Relaxed point defects in CNZr2 (R-3m)

Each is one defect in a periodic cell, named by the atoms that it adds and removes. Nearby atoms may have rearranged, and its site needn't be the most stable one. Unless it was free, the lattice is the bulk crystal's, which may come from another functional.

Cu in place of one Zr atom (C16CuN16Zr31), relaxed in r2SCAN:
64
Lattice="6.576 -3.7966 -5.3725 0 7.5933 -5.3725 6.576 3.7966 5.3725" pbc="T T T"
Zr 6.576 1.933 -9.384
Zr 4.962 4.728 -9.384
Zr 8.19 4.728 -9.384
N 6.576 0.013 -8.066
N 3.299 5.688 -8.066
N 9.852 5.688 -8.066
Zr 6.576 -1.891 -6.701
Zr 4.954 0.997 -6.723
Zr 8.198 0.997 -6.723
Zr 3.34 3.792 -6.723
Zr 9.812 3.792 -6.723
Zr 1.65 6.64 -6.701
Zr 4.962 6.601 -6.723
Zr 8.19 6.601 -6.723
Zr 11.502 6.64 -6.701
Cu 6.576 3.797 -6.05
C 3.296 1.903 -5.381
C 6.576 1.863 -5.354
C 9.856 1.903 -5.381
C 4.901 4.764 -5.354
C 8.251 4.764 -5.354
C 6.576 7.584 -5.381
Zr 6.576 0.017 -4.063
Zr 4.931 2.847 -4.057
Zr 8.221 2.847 -4.057
Zr 3.302 5.687 -4.063
Zr 6.576 5.696 -4.057
Zr 9.85 5.687 -4.063
N 6.576 -1.798 -2.783
N 1.731 6.594 -2.783
N 11.421 6.594 -2.783
N 4.925 0.954 -2.69
N 8.227 0.954 -2.69
N 3.288 3.788 -2.69
N 6.576 3.797 -2.685
N 9.864 3.788 -2.69
N 4.939 6.648 -2.69
N 8.213 6.648 -2.69
Zr 3.28 1.894 -1.331
Zr 6.576 1.891 -1.338
Zr 9.872 1.894 -1.331
Zr 4.926 4.749 -1.338
Zr 8.226 4.749 -1.338
Zr 6.576 7.602 -1.331
C 3.294 0.001 -0.016
C 9.858 0.001 -0.016
C 4.931 2.847 -0.006
C 8.221 2.847 -0.006
C 1.648 2.852 -0.016
C 11.504 2.852 -0.016
C 6.576 5.696 -0.006
C 4.93 8.537 -0.016
C 8.222 8.537 -0.016
Zr 4.924 0.941 1.321
Zr 8.228 0.941 1.321
Zr 3.277 3.794 1.321
Zr 6.576 3.797 1.328
Zr 9.875 3.794 1.321
Zr 4.929 6.655 1.321
Zr 8.223 6.655 1.321
N 6.576 1.899 2.68
N 4.933 4.745 2.68
N 8.219 4.745 2.68
C 6.576 3.797 5.37

Cu in place of one C atom (C15CuN16Zr32), relaxed in r2SCAN:
64
Lattice="6.576 -3.7966 -5.3725 0 7.5933 -5.3725 6.576 3.7966 5.3725" pbc="T T T"
Zr 4.911 0.96 -6.687
Zr 8.241 0.96 -6.687
Zr 3.287 3.773 -6.687
Zr 6.576 3.797 -6.714
Zr 9.865 3.773 -6.687
Zr 4.952 6.657 -6.687
Zr 8.2 6.657 -6.687
C 4.926 -0.938 -5.373
C 3.288 1.898 -5.373
C 6.576 1.904 -5.364
C 1.65 4.735 -5.373
C 4.937 4.743 -5.364
C 8.215 4.743 -5.364
Zr 6.576 -0.014 -4.051
Zr 3.276 5.702 -4.051
Zr 9.876 5.702 -4.051
Zr 4.939 2.851 -4.038
Zr 8.213 2.851 -4.038
Zr 6.576 5.687 -4.038
Zr 4.833 -2.791 -3.948
Zr 0 5.581 -3.948
N 3.288 -1.898 -2.686
N 6.576 -1.88 -2.664
N 1.66 0.958 -2.709
N 4.938 0.96 -2.686
N 8.213 0.96 -2.686
N 11.492 0.958 -2.709
N 0 3.797 -2.686
N 3.301 3.797 -2.686
N 6.576 3.797 -2.686
N 9.851 3.797 -2.686
N 1.66 6.635 -2.664
N 4.938 6.633 -2.686
N 8.213 6.633 -2.686
N 11.492 6.635 -2.664
N 6.576 9.473 -2.709
Zr 1.743 -1.006 -1.425
Zr 0 2.012 -1.425
Zr 3.276 1.891 -1.321
Zr 6.576 1.906 -1.334
Zr 9.876 1.891 -1.321
Zr 4.939 4.742 -1.334
Zr 8.213 4.742 -1.334
Zr 6.576 7.608 -1.321
Cu 0 0 0
C 3.301 0 0
C 6.576 0 0
C 9.851 0 0
C 1.65 2.858 0
C 4.937 2.85 -0.009
C 8.215 2.85 -0.009
C 3.288 5.695 0
C 6.576 5.689 -0.009
C 4.926 8.532 0
Zr 4.952 0.937 1.315
Zr 8.2 0.937 1.315
Zr 3.287 3.82 1.315
Zr 6.576 3.797 1.341
Zr 9.865 3.82 1.315
Zr 4.911 6.633 1.315
Zr 8.241 6.633 1.315
Zr 1.743 1.006 1.425
N 3.288 1.898 2.686
Zr 4.833 2.791 3.948

Cu in place of one N atom (C16CuN15Zr32), relaxed in r2SCAN:
64
Lattice="6.576 -3.7966 -5.3725 0 7.5933 -5.3725 6.576 3.7966 5.3725" pbc="T T T"
N 4.942 2.853 -8.069
N 8.21 2.853 -8.069
N 6.576 5.684 -8.069
Zr 6.576 -1.905 -6.698
Zr 4.953 0.938 -6.718
Zr 8.199 0.938 -6.718
Zr 3.289 3.82 -6.718
Zr 6.576 3.797 -6.677
Zr 9.863 3.82 -6.718
Zr 1.638 6.647 -6.698
Zr 4.912 6.631 -6.718
Zr 8.24 6.631 -6.718
Zr 11.514 6.647 -6.698
C 4.938 -0.96 -5.373
C 3.288 1.898 -5.373
C 6.576 1.886 -5.388
C 1.638 4.757 -5.373
C 4.921 4.752 -5.388
C 8.231 4.752 -5.388
Zr 4.83 2.789 -4.104
Zr 8.322 2.789 -4.104
Zr 6.576 5.812 -4.104
Zr 6.576 0.016 -4.041
Zr 3.301 5.687 -4.041
Zr 9.85 5.687 -4.041
N 3.288 -1.898 -2.686
N 4.915 0.92 -2.686
N 8.237 0.92 -2.686
N 0 3.797 -2.686
N 3.254 3.797 -2.686
Cu 6.576 3.797 -2.686
N 9.898 3.797 -2.686
N 4.915 6.674 -2.686
N 8.237 6.674 -2.686
Zr 6.576 1.781 -1.268
Zr 3.301 1.906 -1.331
Zr 9.85 1.906 -1.331
Zr 4.83 4.805 -1.268
Zr 8.322 4.805 -1.268
Zr 6.576 7.578 -1.331
C 0 0 0
C 3.275 0 0
C 6.576 0 0
C 9.876 0 0
C 1.638 2.837 0
C 4.921 2.841 0.015
C 8.231 2.841 0.015
C 3.288 5.695 0
C 6.576 5.707 0.015
C 4.938 8.553 0
Zr 1.638 0.946 1.325
Zr 11.514 0.946 1.325
Zr 4.912 0.962 1.346
Zr 8.24 0.962 1.346
Zr 3.289 3.773 1.346
Zr 6.576 3.797 1.305
Zr 9.863 3.773 1.346
Zr 4.953 6.655 1.346
Zr 8.199 6.655 1.346
Zr 6.576 9.498 1.325
N 3.288 1.898 2.686
N 6.576 1.91 2.696
N 4.942 4.74 2.696
N 8.21 4.74 2.696
